Relaxed structures from a DFT study of these cases:
- an inhibitor layer of butylamine (bound by BuNH2 → C4H10N* + ½ H2) on bare Ru(0001)
- a full inhibitor layer of butylamine (bound by BuNH2 → C4H10N* + ½ H2) on bare Ru(0001)

They can include metastable forms and reference structures, such as a clean host or a free molecule. Learned potentials proposed many of the starting structures, and made any amorphous part.

A slab (Ru100), relaxed in r2SCAN+rVV10 with the first 50 atoms held:
100
Lattice="13.485 0 0 -6.7425 11.6784 0 0 0 25" pbc="T T F"
Ru 0 1.557 6
Ru 2.697 1.557 6
Ru 5.394 1.557 6
Ru 8.091 1.557 6
Ru 10.788 1.557 6
Ru -1.349 3.893 6
Ru 1.348 3.893 6
Ru 4.045 3.893 6
Ru 6.742 3.893 6
Ru 9.439 3.893 6
Ru -2.697 6.229 6
Ru 0 6.229 6
Ru 2.697 6.229 6
Ru 5.394 6.229 6
Ru 8.091 6.229 6
Ru -4.046 8.564 6
Ru -1.349 8.564 6
Ru 1.348 8.564 6
Ru 4.045 8.564 6
Ru 6.742 8.564 6
Ru -5.394 10.9 6
Ru -2.697 10.9 6
Ru 0 10.9 6
Ru 2.697 10.9 6
Ru 5.394 10.9 6
Ru 1.348 0.779 8.126
Ru 4.045 0.779 8.126
Ru 6.742 0.779 8.126
Ru 9.439 0.779 8.126
Ru 12.136 0.779 8.126
Ru 0 3.114 8.126
Ru 2.697 3.114 8.126
Ru 5.394 3.114 8.126
Ru 8.091 3.114 8.126
Ru 10.788 3.114 8.126
Ru -1.349 5.45 8.126
Ru 1.348 5.45 8.126
Ru 4.045 5.45 8.126
Ru 6.742 5.45 8.126
Ru 9.439 5.45 8.126
Ru -2.697 7.786 8.126
Ru 0 7.786 8.126
Ru 2.697 7.786 8.126
Ru 5.394 7.786 8.126
Ru 8.091 7.786 8.126
Ru -4.046 10.121 8.126
Ru -1.349 10.121 8.126
Ru 1.348 10.121 8.126
Ru 4.045 10.121 8.126
Ru 6.742 10.121 8.126
Ru -0.001 1.557 10.254
Ru 2.696 1.558 10.254
Ru 5.393 1.557 10.254
Ru 8.09 1.558 10.254
Ru 10.787 1.558 10.254
Ru -1.349 3.893 10.254
Ru 1.348 3.893 10.254
Ru 4.045 3.893 10.253
Ru 6.742 3.893 10.254
Ru 9.439 3.893 10.254
Ru -2.698 6.229 10.254
Ru -0.001 6.229 10.253
Ru 2.696 6.229 10.254
Ru 5.393 6.229 10.254
Ru 8.09 6.229 10.254
Ru -4.046 8.565 10.254
Ru -1.35 8.565 10.254
Ru 1.348 8.565 10.254
Ru 4.045 8.565 10.254
Ru 6.742 8.564 10.254
Ru -5.395 10.9 10.254
Ru -2.698 10.9 10.253
Ru -0.001 10.9 10.254
Ru 2.696 10.9 10.253
Ru 5.393 10.9 10.254
Ru 1.349 0.779 12.306
Ru 4.045 0.779 12.306
Ru 6.742 0.779 12.305
Ru 9.44 0.778 12.306
Ru 12.136 0.778 12.306
Ru 0 3.115 12.306
Ru 2.697 3.114 12.306
Ru 5.394 3.114 12.306
Ru 8.091 3.114 12.306
Ru 10.787 3.114 12.306
Ru -1.348 5.449 12.305
Ru 1.348 5.45 12.306
Ru 6.742 5.45 12.306
Ru 4.045 5.45 12.306
Ru 9.44 5.45 12.306
Ru -2.698 7.786 12.306
Ru 0 7.788 12.305
Ru 2.697 7.785 12.306
Ru 5.393 7.786 12.306
Ru 8.092 7.785 12.306
Ru -4.046 10.121 12.306
Ru -1.347 10.12 12.306
Ru 1.346 10.121 12.305
Ru 4.046 10.122 12.306
Ru 6.742 10.121 12.306

A slab (C12H30N3Ru100), relaxed in r2SCAN+rVV10 with the first 50 atoms held:
145
Lattice="13.485 0 0 -6.7425 11.6784 0 0 0 25" pbc="T T F"
Ru 0 1.557 6
Ru 2.697 1.557 6
Ru 5.394 1.557 6
Ru 8.091 1.557 6
Ru 10.788 1.557 6
Ru -1.349 3.893 6
Ru 1.348 3.893 6
Ru 4.045 3.893 6
Ru 6.742 3.893 6
Ru 9.439 3.893 6
Ru -2.697 6.229 6
Ru 0 6.229 6
Ru 2.697 6.229 6
Ru 5.394 6.229 6
Ru 8.091 6.229 6
Ru -4.046 8.564 6
Ru -1.349 8.564 6
Ru 1.348 8.564 6
Ru 4.045 8.564 6
Ru 6.742 8.564 6
Ru -5.394 10.9 6
Ru -2.697 10.9 6
Ru 0 10.9 6
Ru 2.697 10.9 6
Ru 5.394 10.9 6
Ru 1.348 0.779 8.126
Ru 4.045 0.779 8.126
Ru 6.742 0.779 8.126
Ru 9.439 0.779 8.126
Ru 12.136 0.779 8.126
Ru 0 3.114 8.126
Ru 2.697 3.114 8.126
Ru 5.394 3.114 8.126
Ru 8.091 3.114 8.126
Ru 10.788 3.114 8.126
Ru -1.349 5.45 8.126
Ru 1.348 5.45 8.126
Ru 4.045 5.45 8.126
Ru 6.742 5.45 8.126
Ru 9.439 5.45 8.126
Ru -2.697 7.786 8.126
Ru 0 7.786 8.126
Ru 2.697 7.786 8.126
Ru 5.394 7.786 8.126
Ru 8.091 7.786 8.126
Ru -4.046 10.121 8.126
Ru -1.349 10.121 8.126
Ru 1.348 10.121 8.126
Ru 4.045 10.121 8.126
Ru 6.742 10.121 8.126
Ru 10.788 1.55 10.245
Ru -1.346 3.893 10.245
Ru 1.348 3.889 10.25
Ru 6.745 3.902 10.229
Ru 5.396 6.228 10.242
Ru 8.088 6.221 10.247
Ru 1.353 8.559 10.249
Ru -2.698 10.902 10.221
Ru 5.393 10.908 10.25
Ru -0.005 1.552 10.25
Ru 2.701 1.555 10.254
Ru 5.387 1.551 10.259
Ru 8.091 1.553 10.264
Ru 4.043 3.895 10.252
Ru 9.436 3.897 10.255
Ru -2.69 6.225 10.253
Ru 0.003 6.221 10.26
Ru 2.697 6.231 10.256
Ru -4.046 8.567 10.252
Ru -1.352 8.572 10.252
Ru 4.042 8.565 10.26
Ru 6.743 8.559 10.261
Ru -5.392 10.902 10.251
Ru -0.012 10.899 10.254
Ru 2.699 10.9 10.255
Ru 1.36 0.779 12.34
Ru 4.042 0.779 12.293
Ru 6.731 0.802 12.346
Ru 9.461 0.787 12.292
Ru 0 3.147 12.29
Ru 2.724 3.124 12.296
Ru 5.365 3.125 12.283
Ru 8.104 3.103 12.281
Ru 10.794 3.107 12.29
Ru -1.321 5.436 12.297
Ru 1.362 5.432 12.316
Ru 4.024 5.448 12.297
Ru 9.456 5.459 12.346
Ru 0.002 7.731 12.292
Ru -2.696 7.806 12.286
Ru 2.722 7.768 12.304
Ru 5.375 7.799 12.295
Ru 8.096 7.814 12.293
Ru -4.021 10.103 12.294
Ru 1.342 10.117 12.327
Ru 4.059 10.09 12.299
Ru 6.747 10.079 12.291
Ru 12.13 0.778 12.373
Ru 6.743 5.449 12.363
Ru -1.294 10.087 12.377
H 0.937 10.012 14.19
C -0.222 9.929 14.261
C 12.274 0.612 14.536
N 6.774 0.686 14.534
N 1.245 0.784 14.516
C 6.873 5.453 14.53
N 9.34 5.59 14.518
H -0.023 7.758 14.489
H 10.834 3.005 14.603
H 7.601 3.412 14.706
H 8.073 7.249 14.657
H -2.493 8.313 14.749
H 5.699 11.21 14.688
H 10.143 0.531 14.816
H 7.764 0.731 14.764
H 2.058 1.302 14.839
H 5.853 3.592 14.76
H -3.331 6.111 14.834
H -5.372 11.493 14.8
H 6.341 1.523 14.91
H -0.018 2.402 14.854
H 9.437 4.647 14.886
H 5.989 6.013 14.861
C 8.091 6.208 15.021
C 0.001 1.33 15.096
C 6.791 4.047 15.123
C -0.375 8.638 15.074
C -0.567 11.149 15.115
H -1.649 11.295 15.147
C 11.014 0.967 15.333
C 10.783 2.453 15.56
C -1.776 8.347 15.585
H 0.321 8.668 15.927
H 9.799 2.637 16.003
H 8.134 6.266 16.122
H -1.799 7.391 16.116
H 0.044 1.244 16.198
H 11.538 2.896 16.215
H -0.208 11.016 16.151
H 11.051 0.472 16.317
H -2.13 9.121 16.272
C 6.825 3.962 16.652
H 6.657 2.938 16.998
H 7.785 4.286 17.061
H 6.047 4.594 17.088
